Relaxed structures: Ag9In4 with Zn on 8 of 16 In sites

The cell and atoms relaxed within their starting symmetry. The learned potential PET-MAD chose the sites of any additives.

The crystal (Ag36In8Zn8), relaxed in r2SCAN:
52
Lattice="9.715 0.0509 -0.0265 0.0508 9.7091 0.0208 -0.0267 0.021 9.7601" pbc="T T T"
Ag 0.049 6.255 0.028
Ag 3.52 9.69 0.04
In 3.101 3.038 0.284
In 6.594 6.782 0.283
Ag 1.023 1.058 0.986
Ag 8.693 8.754 0.977
Ag 4.891 4.876 1.512
Ag 8.046 1.761 1.58
Ag 7.802 4.551 1.732
Ag 1.672 8.062 1.679
Ag 5.286 1.996 1.859
Ag 1.939 5.261 1.934
Ag 4.457 7.798 1.999
In 6.682 9.428 3.046
In 3.055 0.389 3.062
In 0.334 3.073 3.058
In 9.376 6.706 3.082
Ag 3.29 3.265 3.31
Ag 6.506 6.461 3.322
Ag 9.752 9.758 3.449
Zn 5.955 3.846 3.913
Zn 3.905 5.86 3.964
Ag 1.939 7.872 4.55
Ag 7.905 1.897 4.563
Ag 4.934 1.492 4.909
Ag 1.512 4.847 4.918
Ag 4.841 8.297 4.945
Ag 8.268 4.857 4.975
Ag 1.889 1.87 5.286
Ag 7.792 7.964 5.271
Zn 3.89 3.798 5.978
Zn 5.949 5.928 6.025
Ag 9.69 0.08 6.203
Zn 6.688 0.379 6.592
Zn 9.45 3.11 6.619
Ag 6.582 3.164 6.632
Ag 3.292 6.494 6.566
In 0.307 6.667 6.698
Zn 2.962 9.385 6.652
Ag 4.52 1.675 7.789
Ag 1.832 4.452 7.811
Ag 5.149 8.191 7.791
Ag 1.629 1.656 8.026
Ag 7.891 5.169 7.988
Ag 8.004 8.171 8.044
Ag 4.916 4.792 8.301
Ag 8.471 1.333 8.449
Ag 1.087 8.68 8.646
Zn 6.59 3.07 9.433
In 3.102 6.675 9.419
Ag 6.213 0.164 9.714
Ag -0.004 3.507 9.724
